Relaxed surfaces of Cd2Zn2Te3Se (C2)

Miller indices refer to the conventional cell with roughly a = 13.8 Å, b = 6.3 Å, c = 6.3 Å, beta = 116.5°. A slab's termination, or an adsorbate's site, needn't be the most stable one. Unless it was free, the lattice is the bulk crystal's, which may come from another functional.

A (11-1) slab (6 Cd, 3 Se, 9 Te and 6 Zn atoms), relaxed in r2SCAN with the first 8 atoms held:
24
Lattice="7.5609 0 0 -2.4341 7.2014 0 0 0 25.6506" pbc="T T F"
Te 0.699 1.056 11.61
Zn 0.775 3.711 11.734
Cd 3.21 7.154 11.736
Se 3.13 4.473 11.836
Zn 4.377 3.697 13.832
Te -0.657 4.482 13.82
Cd 1.822 0.088 14.035
Te 4.466 1.062 14.041
Te 3.386 4.568 7.019
Se 0.667 0.766 7.326
Cd 1.034 3.308 7.797
Zn 3.658 7.006 7.84
Zn 1.807 0.085 9.366
Te 4.339 0.891 9.403
Cd 4.349 3.726 9.542
Te -0.543 4.656 9.645
Te 3.173 4.702 15.946
Se 0.52 0.917 16.238
Zn 5.689 0.152 16.251
Cd 0.556 3.63 16.268
Zn -0.328 7.046 17.707
Cd 4.751 3.437 17.829
Te 4.409 0.778 18.461
Te -0.491 4.654 18.674

A (101) slab (10 Cd, 5 Se, 15 Te and 10 Zn atoms), relaxed in r2SCAN:
40
Lattice="6.255 0 0 0 17.4748 0 0 0 23.4077" pbc="T T F"
Te 1.458 10.775 6.967
Te 1.307 15.475 7.053
Te 1.407 2.449 7.182
Se 1.608 6.657 7.292
Cd 2.656 13.146 7.721
Cd 2.829 0.172 7.875
Zn 2.628 4.599 7.92
Zn 2.684 8.703 7.881
Zn 6.252 15.531 9.332
Zn 0.014 2.22 9.398
Te 4.707 4.377 9.439
Se 4.894 0.144 9.485
Cd 0.109 6.659 9.473
Cd 0.176 11.034 9.467
Te 4.748 13.325 9.535
Te 4.588 8.865 9.61
Te 1.565 15.327 11.495
Cd 3.225 0.147 11.594
Zn 3.104 13.152 11.61
Te 1.398 2.339 11.704
Se 1.731 11.076 11.704
Cd 3.225 4.531 11.814
Zn 3.104 9 11.798
Te 1.565 6.826 11.912
Te 4.588 13.288 13.798
Se 4.894 4.534 13.923
Te 4.748 8.828 13.872
Cd 0.176 11.119 13.941
Cd 0.109 15.494 13.935
Te 4.707 0.301 13.969
Zn 0.014 2.458 14.009
Zn 6.252 6.622 14.075
Zn 2.628 0.079 15.487
Cd 2.829 4.506 15.533
Zn 2.684 13.45 15.527
Cd 2.656 9.006 15.686
Se 1.608 15.496 16.116
Te 1.407 2.228 16.225
Te 1.307 6.678 16.355
Te 1.458 11.377 16.44

A (11-1) slab (6 Cd, 3 Se, 9 Te and 6 Zn atoms), relaxed in r2SCAN with the first 8 atoms held:
24
Lattice="7.5609 0 0 -2.4341 7.2014 0 0 0 25.6557" pbc="T T F"
Zn 1.838 0.087 11.622
Te 4.364 0.871 11.61
Cd 4.41 3.679 11.825
Te -0.508 4.653 11.83
Te 0.699 1.056 13.82
Zn 0.775 3.711 13.944
Cd 3.21 7.154 13.945
Se 3.13 4.473 14.046
Te -0.542 4.448 6.979
Te 4.632 0.963 7.193
Zn 4.833 3.439 7.859
Cd -0.227 7.029 7.934
Zn 5.748 0.145 9.429
Cd 0.591 3.593 9.413
Te 3.236 4.67 9.46
Se 0.555 0.905 9.667
Te -0.68 4.504 16.002
Zn 4.331 3.742 16.113
Te 4.434 1.074 16.245
Cd 1.786 0.099 16.288
Zn 3.663 7.094 17.831
Cd 0.993 3.325 17.876
Te 3.412 4.58 18.436
Se 0.606 0.839 18.535

A (30-1) slab (10 Cd, 5 Se, 15 Te and 10 Zn atoms), relaxed in r2SCAN:
40
Lattice="6.255 0 0 0 17.6158 0 0 0 23.3335" pbc="T T F"
Te 1.439 11.261 6.963
Te 1.316 15.429 7.054
Te 1.597 2.163 7.189
Se 1.653 6.665 7.27
Zn 0.272 0.048 7.817
Cd 0.294 4.52 7.823
Cd 0.372 8.856 7.814
Zn 0.146 13.289 7.916
Cd 2.981 15.375 9.333
Te 4.498 0.149 9.404
Zn 2.849 6.673 9.381
Cd 2.929 11.161 9.352
Zn 2.852 2.249 9.501
Te 4.337 4.46 9.494
Se 4.631 13.253 9.541
Te 4.462 8.783 9.555
Te 1.402 6.764 11.619
Zn 5.984 13.243 11.619
Cd 6.165 0.106 11.67
Se 1.571 2.233 11.667
Cd 6.165 4.359 11.664
Zn 5.984 8.838 11.714
Te 1.232 11.041 11.667
Te 1.402 15.317 11.714
Te 4.337 0.005 13.839
Zn 2.852 2.216 13.832
Se 4.631 8.828 13.792
Te 4.462 13.298 13.778
Te 4.498 4.316 13.93
Cd 2.981 6.706 14.001
Cd 2.929 10.92 13.981
Zn 2.849 15.408 13.953
Zn 0.146 8.792 15.418
Zn 0.272 4.418 15.517
Cd 0.372 13.225 15.519
Cd 0.294 17.561 15.51
Te 1.597 2.303 16.145
Se 1.653 15.416 16.063
Te 1.316 6.652 16.28
Te 1.439 10.82 16.37

A (210) slab (10 Cd, 5 Se, 15 Te and 10 Zn atoms), relaxed in r2SCAN with the first 8 atoms held:
40
Lattice="6.2466 0 0 0.099 17.557 0 0 0 23.3822" pbc="T T F"
Zn 4.594 5.545 11.602
Te 6.247 7.627 11.579
Zn 4.727 1.068 11.691
Te 6.066 3.349 11.689
Te 0.181 12.128 11.688
Cd 4.786 14.417 11.713
Cd 4.634 9.959 11.783
Se 6.296 16.634 11.803
Te 0.042 3.203 7.002
Te 6.321 16.41 7.045
Te 0.294 7.667 7.099
Se 0.193 12.244 7.351
Zn 5.108 1.049 7.79
Cd 5.006 5.497 7.894
Cd 5.248 9.991 7.873
Zn 5.212 14.23 7.866
Cd 1.53 3.415 9.398
Zn 1.573 7.625 9.396
Zn 1.525 12.098 9.378
Te 3.152 14.203 9.42
Te 3.206 1.12 9.531
Te 2.983 9.888 9.48
Cd 1.485 16.504 9.485
Se 3.061 5.627 9.637
Te 3.028 1.078 13.751
Te 3.216 5.611 13.855
Te 2.968 14.339 13.883
Zn 1.46 16.549 13.893
Cd 1.448 3.42 14.024
Cd 1.505 7.86 14.023
Se 3.089 10.042 13.952
Zn 1.603 12.052 13.964
Zn 4.973 9.919 15.443
Zn 5.17 5.549 15.545
Cd 5.091 1.339 15.58
Cd 5.164 14.36 15.577
Se 0.02 3.558 16.247
Te 0.156 11.951 16.159
Te 6.158 7.797 16.338
Te 0.348 16.618 16.274
